Relaxed structures from a DFT study of Ga on W's site in free-standing monolayer 2H-WS2

They can include metastable forms and reference structures, such as a clean host or a free molecule. Learned potentials proposed many of the starting structures, and made any amorphous part.

A slab (GaS72W35, charge -1), relaxed in HSE06:
108
Lattice="18.9535 0 0 -9.4768 16.4142 0 0 0 19" pbc="T T F"
S 3.187 1.84 7.94
S 6.334 1.826 7.943
S 9.482 1.825 7.942
S 12.635 1.823 7.942
S -1.58 4.606 7.927
S 1.593 4.587 7.935
S 4.748 4.572 7.943
S 7.904 4.563 7.942
S 11.06 4.561 7.943
S 14.217 4.56 7.942
S -3.159 7.305 7.941
S 0.003 7.308 7.941
S 3.16 7.303 7.938
S 6.322 7.298 7.942
S 9.48 7.298 7.943
S 12.638 7.296 7.941
S -4.73 10.026 7.941
S -1.578 10.032 7.938
S 1.572 10.029 7.939
S 4.725 10.019 7.94
S 7.896 10.031 7.942
S 11.058 10.033 7.943
S -6.278 12.742 7.928
S 6.266 12.729 7.925
S -3.146 12.762 7.941
S -0.005 12.761 7.939
S 3.134 12.752 7.94
S -4.708 15.5 7.935
S -1.572 15.499 7.938
S 1.563 15.496 7.94
S 4.68 15.476 7.925
S 15.812 1.813 7.964
S 0.002 1.883 7.963
S 9.476 12.786 7.964
S -7.844 15.473 7.962
S 7.814 15.454 7.967
Ga 0.045 0.025 9.501
W 3.23 0.03 9.5
W 9.474 -0.001 9.5
W 4.757 2.746 9.5
W 7.908 2.74 9.5
W 11.059 2.735 9.5
W 14.215 2.736 9.5
W -1.579 2.823 9.501
W 1.642 2.782 9.5
W -3.159 5.487 9.5
W 0.003 5.491 9.5
W 3.162 5.491 9.5
W 6.327 5.478 9.5
W 9.482 5.474 9.5
W 12.64 5.474 9.5
W -4.737 8.208 9.5
W -1.578 8.215 9.5
W 1.582 8.213 9.5
W 4.736 8.205 9.5
W 7.899 8.21 9.5
W 11.061 8.209 9.5
W -6.305 10.936 9.5
W -3.151 10.94 9.5
W -0.003 10.941 9.5
W 3.146 10.933 9.5
W 6.298 10.926 9.5
W 9.477 10.942 9.5
W -7.821 13.635 9.5
W 7.811 13.613 9.5
W -4.72 13.671 9.5
W -1.573 13.677 9.5
W 1.565 13.672 9.5
W 4.705 13.659 9.5
W -3.14 16.407 9.5
W 3.135 16.405 9.5
W 6.218 16.372 9.5
S 15.812 1.813 11.036
S 0.002 1.885 11.039
S 9.476 12.787 11.036
S -7.844 15.473 11.038
S 7.815 15.454 11.032
S 3.187 1.84 11.06
S 6.334 1.826 11.057
S 9.482 1.825 11.058
S 12.635 1.823 11.058
S -1.58 4.607 11.073
S 1.593 4.587 11.065
S 4.748 4.572 11.057
S 7.904 4.563 11.058
S 11.06 4.561 11.057
S 14.217 4.56 11.058
S -3.159 7.305 11.059
S 0.003 7.308 11.059
S 3.16 7.303 11.062
S 6.322 7.298 11.058
S 9.48 7.298 11.057
S 12.638 7.296 11.059
S -4.73 10.026 11.059
S -1.578 10.032 11.062
S 1.572 10.029 11.061
S 4.725 10.019 11.061
S 7.896 10.031 11.058
S 11.058 10.033 11.058
S -6.278 12.743 11.073
S 6.266 12.729 11.075
S -3.146 12.762 11.059
S -0.005 12.761 11.061
S 3.134 12.752 11.061
S -4.708 15.5 11.065
S -1.572 15.499 11.062
S 1.563 15.496 11.061
S 4.68 15.476 11.075

A slab (GaS72W35, charge -2, net moment 1 μB), relaxed in r2SCAN+rVV10:
108
Lattice="19.0199 0 0 -9.5099 16.4717 0 0 0 19" pbc="T T F"
S 3.186 1.841 7.941
S 6.35 1.829 7.938
S 9.518 1.827 7.936
S 12.691 1.824 7.938
S -1.58 4.633 7.919
S 1.599 4.623 7.923
S 4.761 4.587 7.937
S 7.932 4.574 7.936
S 11.105 4.57 7.938
S 14.277 4.569 7.938
S -3.168 7.334 7.935
S 0.004 7.345 7.934
S 3.172 7.336 7.931
S 6.342 7.32 7.936
S 9.515 7.316 7.936
S 12.687 7.316 7.936
S -4.749 10.065 7.933
S -1.585 10.072 7.932
S 1.578 10.07 7.932
S 4.743 10.057 7.931
S 7.919 10.056 7.937
S 11.102 10.058 7.938
S -6.322 12.797 7.924
S -3.165 12.809 7.937
S -0.005 12.808 7.932
S 3.151 12.797 7.934
S 6.306 12.776 7.923
S 9.509 12.792 7.94
S -4.731 15.549 7.923
S 1.574 15.549 7.936
S 4.706 15.524 7.919
S -1.58 15.552 7.933
S 15.888 1.808 7.966
S 0.013 1.909 7.967
S -7.901 15.543 7.96
S 7.86 15.505 7.964
W 3.241 0.015 9.497
W 7.936 2.743 9.498
W 11.104 2.738 9.499
W 14.278 2.737 9.5
W 1.644 2.824 9.5
W 4.765 2.753 9.497
W -1.571 2.852 9.502
W -3.164 5.51 9.499
W 0.007 5.524 9.499
W 3.171 5.52 9.498
W 6.347 5.493 9.497
W 9.517 5.487 9.497
W 12.692 5.487 9.498
W -4.752 8.24 9.498
W 1.588 8.25 9.498
W 4.752 8.238 9.498
W 7.927 8.23 9.497
W 11.102 8.228 9.497
W -1.583 8.251 9.498
W -6.323 10.98 9.497
W -3.165 10.979 9.498
W -0.004 10.984 9.498
W 3.159 10.972 9.498
W 6.315 10.965 9.498
W 9.508 10.969 9.497
W 7.888 13.638 9.498
W -4.748 13.723 9.497
W -1.58 13.724 9.498
W 1.573 13.717 9.499
W 4.729 13.704 9.499
W 11.116 13.658 9.497
W 6.256 16.406 9.5
Ga -9.487 16.46 9.491
W -3.159 16.458 9.497
W -0.001 16.467 9.498
W 3.155 16.458 9.5
S 15.887 1.808 11.035
S 0.013 1.91 11.033
S -7.905 15.546 11.03
S 7.866 15.507 11.029
S 3.188 1.84 11.055
S 6.35 1.829 11.057
S 9.517 1.827 11.06
S 12.69 1.824 11.061
S -1.58 4.635 11.081
S 1.6 4.623 11.075
S 4.761 4.586 11.058
S 7.932 4.574 11.058
S 11.104 4.571 11.058
S 14.276 4.57 11.06
S -3.169 7.335 11.062
S 0.004 7.346 11.063
S 3.172 7.336 11.065
S 6.343 7.32 11.059
S 9.515 7.317 11.058
S 12.686 7.317 11.06
S -4.749 10.065 11.062
S -1.585 10.072 11.064
S 1.578 10.07 11.064
S 4.743 10.057 11.065
S 7.919 10.056 11.058
S 11.102 10.058 11.057
S -6.322 12.797 11.071
S -3.165 12.809 11.059
S -0.005 12.808 11.065
S 3.15 12.796 11.063
S 6.307 12.776 11.074
S 9.51 12.791 11.055
S -4.732 15.549 11.071
S 1.573 15.549 11.062
S 4.706 15.524 11.08
S -1.581 15.552 11.063

A slab (GaS72W35, charge -2, net moment 1 μB), relaxed in HSE06:
108
Lattice="18.9535 0 0 -9.4768 16.4142 0 0 0 19" pbc="T T F"
S 3.179 1.835 7.948
S 6.329 1.823 7.947
S 9.483 1.821 7.945
S 12.644 1.818 7.945
S -1.578 4.621 7.924
S 1.593 4.606 7.931
S 4.744 4.572 7.946
S 7.903 4.558 7.945
S 11.064 4.555 7.947
S 14.224 4.555 7.945
S -3.159 7.311 7.943
S 0.002 7.32 7.941
S 3.16 7.311 7.939
S 6.319 7.294 7.945
S 9.481 7.291 7.946
S 12.641 7.291 7.944
S -4.733 10.03 7.942
S -1.58 10.038 7.941
S 1.571 10.036 7.941
S 4.725 10.022 7.94
S 7.89 10.02 7.946
S 11.063 10.022 7.947
S 6.284 12.731 7.931
S 9.477 12.743 7.948
S -6.302 12.751 7.934
S -3.156 12.765 7.946
S -0.007 12.764 7.941
S 3.138 12.752 7.942
S -4.717 15.496 7.934
S -1.576 15.498 7.942
S 1.565 15.495 7.943
S 4.685 15.47 7.924
S 15.829 1.804 7.971
S 0.01 1.906 7.97
S -7.874 15.488 7.967
S 7.831 15.451 7.97
W 3.227 0.019 9.5
W 4.75 2.745 9.501
W 7.908 2.735 9.502
W 11.064 2.729 9.502
W 14.225 2.73 9.5
W -1.568 2.845 9.499
W 1.64 2.81 9.5
W -3.156 5.493 9.501
W 0.004 5.505 9.5
W 3.16 5.502 9.501
W 6.324 5.474 9.502
W 9.483 5.468 9.502
W 12.645 5.468 9.502
W -4.737 8.212 9.502
W -1.579 8.222 9.502
W 1.581 8.221 9.502
W 4.735 8.209 9.502
W 7.898 8.2 9.502
W 11.062 8.199 9.502
W -6.302 10.94 9.502
W -3.156 10.941 9.502
W -0.005 10.946 9.502
W 3.147 10.934 9.502
W 6.292 10.926 9.502
W 9.474 10.928 9.502
W 7.863 13.589 9.5
W 11.074 13.61 9.501
W -4.733 13.675 9.502
W -1.576 13.676 9.502
W 1.567 13.67 9.502
W 4.711 13.658 9.501
W 6.23 16.349 9.499
Ga -9.45 16.402 9.498
W -3.148 16.402 9.502
W -0.003 16.41 9.502
W 3.142 16.401 9.501
S 15.83 1.803 11.027
S 0.01 1.907 11.029
S -7.876 15.489 11.032
S 7.832 15.452 11.027
S 3.178 1.836 11.053
S 6.328 1.823 11.056
S 9.483 1.821 11.06
S 12.645 1.818 11.057
S -1.577 4.62 11.076
S 1.593 4.605 11.07
S 4.744 4.571 11.057
S 7.903 4.558 11.059
S 11.064 4.555 11.057
S 14.225 4.554 11.057
S -3.159 7.31 11.06
S 0.003 7.319 11.061
S 3.16 7.311 11.064
S 6.319 7.294 11.059
S 9.481 7.291 11.059
S 12.641 7.291 11.06
S -4.733 10.03 11.063
S -1.58 10.037 11.064
S 1.572 10.035 11.063
S 4.725 10.022 11.064
S 7.889 10.02 11.058
S 11.062 10.022 11.057
S 6.285 12.732 11.07
S 9.476 12.744 11.053
S -6.303 12.752 11.07
S -3.156 12.765 11.059
S -0.006 12.764 11.064
S 3.139 12.752 11.061
S -4.718 15.497 11.069
S -1.576 15.498 11.063
S 1.566 15.495 11.061
S 4.687 15.47 11.076

A slab (GaS72W35, charge +2, net moment 1 μB), relaxed in rev-vdW-DF2:
108
Lattice="19.0394 0 0 -9.5197 16.4886 0 0 0 19" pbc="T T F"
S -0.015 2.085 7.769
S -7.722 15.433 7.772
S 3.222 1.859 7.894
S 1.615 4.677 7.924
S -4.662 15.548 7.925
S 6.388 1.841 7.967
S 9.537 1.836 8.007
S 12.693 1.831 8.029
S 15.863 1.784 8.045
S 4.789 4.611 7.967
S 7.952 4.591 8.001
S 11.11 4.581 8.022
S 14.265 4.571 8.017
S -1.617 4.664 7.955
S -3.186 7.342 8.009
S 6.359 7.341 8.007
S 9.523 7.331 8.023
S 12.688 7.325 8.017
S -0.001 7.367 7.986
S 3.187 7.359 7.991
S -4.755 10.058 8.01
S -1.582 10.079 8.004
S 1.589 10.086 8.01
S 4.756 10.075 8.025
S 7.933 10.076 8.03
S 11.092 10.069 8.018
S -6.29 12.756 7.957
S -3.141 12.804 7.987
S 0.009 12.821 8.01
S 3.163 12.818 8.034
S 6.306 12.801 8.049
S 9.478 12.846 8.046
S 4.72 15.548 8.049
S -1.553 15.569 7.991
S 1.584 15.569 8.025
S 7.822 15.508 8.07
Ga 0.182 0.107 8.937
W 3.262 0.001 9.445
W 1.632 2.824 9.443
W 6.369 0.005 9.546
W -1.595 2.846 9.514
W 4.776 2.757 9.518
W 0.005 5.518 9.535
W 3.189 5.513 9.546
W -7.852 13.684 9.516
W -4.739 13.734 9.537
W 9.518 0.007 9.589
W 12.668 0.005 9.615
W 11.106 2.749 9.6
W 14.283 2.744 9.606
W 7.944 2.753 9.572
W 6.357 5.503 9.572
W 9.523 5.498 9.595
W 12.694 5.5 9.6
W 15.855 5.505 9.579
W 1.59 8.25 9.576
W 4.765 8.239 9.589
W 7.934 8.243 9.601
W 11.111 8.243 9.6
W 14.274 8.241 9.594
W -1.588 8.252 9.581
W -3.167 10.987 9.581
W -0.002 10.991 9.59
W 3.163 10.983 9.605
W 6.338 10.968 9.616
W 9.518 10.997 9.607
W 12.695 10.977 9.581
W -1.58 13.74 9.577
W 1.574 13.736 9.605
W 4.727 13.721 9.633
W 7.838 13.681 9.68
W 6.248 16.435 9.679
S -0.004 1.769 10.888
S -7.989 15.599 10.891
S 3.155 1.822 11.039
S 6.336 1.838 11.124
S -1.569 4.61 11.131
S 1.595 4.572 11.095
S 4.76 4.568 11.124
S 0.005 7.324 11.143
S -6.311 12.824 11.134
S -3.174 12.83 11.144
S -4.762 15.584 11.096
S 9.509 1.838 11.169
S 12.688 1.843 11.187
S 15.914 1.844 11.162
S 7.93 4.578 11.159
S 11.105 4.583 11.176
S 14.284 4.584 11.174
S -3.17 7.331 11.164
S 3.172 7.316 11.151
S 6.347 7.315 11.169
S 9.522 7.324 11.176
S 12.694 7.328 11.181
S 4.744 10.049 11.183
S -4.755 10.077 11.164
S -1.589 10.074 11.166
S 1.575 10.063 11.171
S 7.94 10.065 11.188
S 11.112 10.078 11.175
S -0.017 12.821 11.171
S 3.135 12.802 11.196
S 6.276 12.754 11.231
S 9.553 12.859 11.164
S 4.664 15.547 11.23
S 7.789 15.489 11.209
S -1.597 15.578 11.151
S 1.556 15.572 11.183

A slab (GaS162W80, charge +2, net moment 1 μB), relaxed in r2SCAN+rVV10:
243
Lattice="28.5298 0 0 -14.2649 24.7075 0 0 0 19" pbc="T T F"
S -0.013 2.043 7.799
S -12.501 23.674 7.795
S 6.383 1.84 7.948
S 3.212 1.855 7.892
S 4.785 4.608 7.948
S -1.615 4.658 7.949
S 1.611 4.67 7.916
S -11.037 20.979 7.947
S -9.415 23.768 7.915
S 9.538 1.835 7.983
S 12.695 1.834 8.006
S 15.853 1.833 8.021
S 19.013 1.832 8.028
S 22.179 1.829 8.034
S 25.359 1.78 8.049
S 7.95 4.59 7.977
S 11.112 4.583 8
S 14.273 4.58 8.016
S 17.435 4.579 8.025
S 20.597 4.576 8.03
S 23.755 4.567 8.015
S -3.19 7.343 8.005
S 6.358 7.342 7.983
S 9.525 7.332 8
S 12.69 7.326 8.014
S 15.853 7.323 8.023
S 19.016 7.322 8.026
S 22.18 7.324 8.02
S -0.003 7.366 7.977
S 3.188 7.361 7.972
S -4.764 10.074 8.017
S -1.592 10.084 8.003
S 1.588 10.089 7.995
S 4.764 10.085 7.998
S 7.936 10.076 8.006
S 11.103 10.07 8.015
S 14.269 10.067 8.023
S 17.435 10.066 8.026
S 20.6 10.066 8.026
S -6.343 12.809 8.021
S -3.174 12.815 8.016
S -0.002 12.82 8.011
S 3.172 12.821 8.01
S 6.343 12.816 8.014
S 9.514 12.812 8.02
S 12.683 12.809 8.024
S 15.849 12.807 8.026
S 19.017 12.807 8.025
S -7.923 15.544 8.017
S 7.92 15.55 8.024
S 11.093 15.549 8.027
S 14.261 15.549 8.029
S 17.433 15.546 8.019
S -4.754 15.551 8.016
S -1.585 15.557 8.016
S 1.584 15.559 8.018
S 4.752 15.557 8.021
S -9.5 18.273 8.004
S -6.328 18.287 8.003
S -3.163 18.296 8.011
S 0.001 18.3 8.018
S 3.166 18.3 8.024
S 6.329 18.294 8.029
S 9.494 18.283 8.037
S 12.673 18.293 8.033
S 15.833 18.289 8.013
S -7.887 21.022 7.976
S -4.733 21.038 7.995
S -1.576 21.044 8.01
S 1.584 21.045 8.021
S 4.742 21.042 8.03
S 7.899 21.032 8.044
S 11.044 21.017 8.05
S 14.221 21.071 8.046
S -6.296 23.788 7.972
S -3.149 23.791 7.998
S 0.006 23.793 8.014
S 3.162 23.792 8.025
S 6.316 23.788 8.038
S 12.589 23.74 8.09
S 9.459 23.763 8.051
Ga 0.174 0.099 9.037
W 1.63 2.83 9.433
W -10.999 24.704 9.431
W 6.371 0.004 9.514
W 9.527 0.005 9.55
W 4.775 2.756 9.489
W 7.943 2.752 9.533
W -1.591 2.854 9.503
W 0.007 5.517 9.514
W 3.189 5.516 9.514
W 6.355 5.503 9.533
W 4.768 8.248 9.55
W 1.595 8.253 9.545
W -12.589 21.902 9.499
W -9.484 21.955 9.513
W -6.321 21.962 9.544
W 12.685 0.004 9.571
W 15.844 0.003 9.585
W 19 0.004 9.594
W 22.157 0.001 9.606
W 17.431 2.75 9.59
W 20.595 2.745 9.595
W 23.775 2.741 9.591
W 11.105 2.751 9.561
W 14.267 2.75 9.579
W 9.521 5.497 9.556
W 12.685 5.495 9.575
W 15.85 5.493 9.586
W 19.015 5.494 9.591
W 22.187 5.496 9.585
W 25.348 5.504 9.559
W 7.934 8.241 9.561
W 11.102 8.238 9.574
W 14.268 8.237 9.585
W 17.434 8.237 9.59
W 20.601 8.236 9.589
W 23.765 8.245 9.579
W -1.587 8.252 9.558
W -6.343 10.983 9.586
W -3.173 10.984 9.577
W 0 10.987 9.568
W 3.174 10.987 9.566
W 6.346 10.983 9.571
W 9.515 10.98 9.579
W 12.683 10.98 9.586
W 15.851 10.979 9.59
W 19.017 10.98 9.59
W -7.925 13.722 9.586
W -4.757 13.725 9.583
W -1.586 13.728 9.579
W 1.585 13.727 9.577
W 4.755 13.724 9.579
W 7.924 13.72 9.584
W 11.097 13.721 9.589
W 14.266 13.72 9.59
W 17.434 13.723 9.588
W -6.338 16.468 9.577
W -3.17 16.47 9.579
W -0.002 16.471 9.581
W 3.166 16.468 9.585
W 6.334 16.463 9.59
W 9.503 16.452 9.593
W 12.675 16.463 9.594
W 15.853 16.467 9.584
W 19.023 16.459 9.578
W -7.912 19.207 9.558
W -4.75 19.215 9.568
W -1.585 19.216 9.577
W 1.58 19.215 9.585
W 4.745 19.211 9.593
W 7.905 19.197 9.602
W 11.08 19.188 9.605
W 14.261 19.218 9.589
W 17.44 19.2 9.557
W 9.47 21.939 9.622
W -3.162 21.963 9.566
W -0.001 21.963 9.58
W 3.159 21.961 9.59
W 6.313 21.954 9.602
W 12.572 21.897 9.664
W 10.986 24.646 9.665
S -0.004 1.79 10.89
S -12.72 23.81 10.886
S 3.162 1.825 11.005
S 6.341 1.838 11.075
S 9.51 1.836 11.113
S 12.677 1.834 11.135
S 15.843 1.834 11.149
S 25.407 1.84 11.131
S -1.566 4.617 11.1
S 1.601 4.583 11.06
S 4.763 4.572 11.075
S 7.927 4.577 11.104
S 11.094 4.578 11.128
S 14.262 4.578 11.145
S 23.78 4.582 11.142
S -3.167 7.33 11.128
S 0.012 7.328 11.101
S 3.181 7.323 11.101
S 6.345 7.318 11.113
S 9.512 7.319 11.128
S 12.68 7.32 11.143
S 22.19 7.325 11.15
S -4.755 10.07 11.146
S -1.581 10.068 11.133
S 1.59 10.066 11.124
S 4.759 10.064 11.127
S 7.927 10.062 11.135
S 11.096 10.062 11.144
S -6.339 12.812 11.15
S -3.169 12.811 11.143
S 0 12.809 11.138
S 3.169 12.807 11.138
S 6.338 12.804 11.143
S 9.509 12.803 11.148
S 4.747 15.547 11.149
S -7.921 15.555 11.145
S -4.755 15.557 11.143
S -1.587 15.555 11.144
S 1.58 15.552 11.145
S 17.438 15.555 11.149
S -9.501 18.3 11.127
S -6.336 18.304 11.133
S -3.172 18.303 11.138
S -0.006 18.3 11.145
S 15.858 18.303 11.141
S -11.05 21.044 11.098
S -1.589 21.048 11.139
S 1.573 21.045 11.149
S -7.913 21.054 11.1
S -4.753 21.051 11.124
S 14.297 21.083 11.128
S -9.496 23.803 11.059
S -6.333 23.8 11.101
S -3.17 23.796 11.127
S -0.008 23.794 11.143
S 19.008 1.835 11.158
S 22.183 1.842 11.162
S 17.43 4.579 11.154
S 20.602 4.581 11.152
S 15.848 7.322 11.152
S 19.017 7.323 11.155
S 14.265 10.064 11.151
S 17.434 10.066 11.155
S 20.604 10.066 11.152
S 12.681 12.805 11.153
S 15.851 12.808 11.154
S 19.02 12.81 11.152
S 7.916 15.541 11.154
S 11.093 15.543 11.158
S 14.269 15.551 11.151
S 3.159 18.295 11.152
S 6.321 18.284 11.161
S 9.49 18.27 11.163
S 12.687 18.289 11.16
S 4.731 21.039 11.161
S 7.879 21.02 11.173
S 11.02 20.972 11.204
S 12.526 23.703 11.195
S 3.152 23.792 11.155
S 6.303 23.791 11.164
S 9.408 23.764 11.205

A slab (GaS72W35, charge +1, net moment 2 μB), relaxed in rev-vdW-DF2:
108
Lattice="19.0394 0 0 -9.5197 16.4886 0 0 0 19" pbc="T T F"
S 3.179 1.84 7.934
S 6.357 1.836 7.923
S 9.524 1.833 7.92
S 12.7 1.833 7.923
S 15.908 1.809 7.949
S 0.008 1.937 7.941
S -1.588 4.645 7.905
S 1.604 4.638 7.909
S 4.77 4.588 7.923
S 7.94 4.58 7.923
S 11.111 4.578 7.925
S 14.282 4.574 7.923
S -3.177 7.34 7.924
S 3.179 7.343 7.92
S 6.351 7.325 7.922
S 9.523 7.322 7.923
S 12.694 7.324 7.92
S 0.002 7.352 7.922
S -4.757 10.071 7.922
S -1.588 10.082 7.92
S 1.581 10.079 7.921
S 4.75 10.064 7.92
S 7.931 10.063 7.922
S 11.108 10.065 7.923
S -6.322 12.801 7.912
S -3.166 12.82 7.924
S -0.006 12.823 7.92
S 3.153 12.811 7.922
S 6.304 12.78 7.908
S 9.516 12.816 7.933
S -7.893 15.549 7.939
S 4.702 15.542 7.905
S 7.844 15.512 7.937
S -4.727 15.563 7.913
S -1.58 15.573 7.922
S 1.575 15.57 7.924
W 6.359 0 9.5
W 9.517 0.004 9.5
W 12.681 -0.001 9.5
Ga 19.034 0.003 9.489
W 7.943 2.749 9.5
W 11.11 2.743 9.5
W 14.292 2.741 9.5
W 1.629 2.844 9.501
W 4.773 2.757 9.501
W -1.576 2.865 9.502
W -3.178 5.507 9.5
W 0.005 5.526 9.5
W 3.186 5.52 9.501
W 6.354 5.499 9.501
W 9.524 5.494 9.5
W 12.7 5.496 9.5
W 4.763 8.242 9.5
W 7.935 8.237 9.5
W 11.111 8.236 9.5
W 14.275 8.244 9.5
W -1.588 8.258 9.5
W 1.59 8.255 9.5
W -6.34 10.982 9.5
W -3.171 10.99 9.5
W -0.004 10.994 9.5
W 3.165 10.984 9.5
W 6.332 10.969 9.5
W 9.519 10.977 9.5
W -7.892 13.683 9.499
W -4.75 13.735 9.5
W -1.583 13.74 9.5
W 1.574 13.735 9.5
W 4.736 13.721 9.499
W 7.871 13.656 9.498
W 6.251 16.421 9.499
W -6.276 16.482 9.499
S 3.179 1.839 11.067
S 6.357 1.836 11.078
S 9.524 1.833 11.08
S 12.7 1.833 11.077
S 15.907 1.808 11.051
S 0.008 1.937 11.059
S -1.589 4.646 11.095
S 1.604 4.639 11.092
S 4.77 4.588 11.078
S 7.94 4.58 11.077
S 11.111 4.577 11.075
S 14.282 4.574 11.077
S -3.177 7.34 11.076
S 3.179 7.343 11.081
S 6.351 7.326 11.079
S 9.523 7.322 11.077
S 12.694 7.324 11.08
S 0.001 7.353 11.078
S -4.757 10.071 11.078
S -1.588 10.082 11.08
S 1.581 10.079 11.079
S 4.75 10.064 11.08
S 7.931 10.064 11.078
S 11.108 10.066 11.077
S -6.323 12.802 11.087
S -3.166 12.82 11.076
S -0.005 12.823 11.08
S 3.153 12.811 11.078
S 6.305 12.781 11.091
S 9.516 12.817 11.065
S 4.703 15.542 11.094
S 7.848 15.515 11.055
S -7.898 15.553 11.053
S -4.728 15.563 11.087
S -1.58 15.573 11.078
S 1.575 15.57 11.076
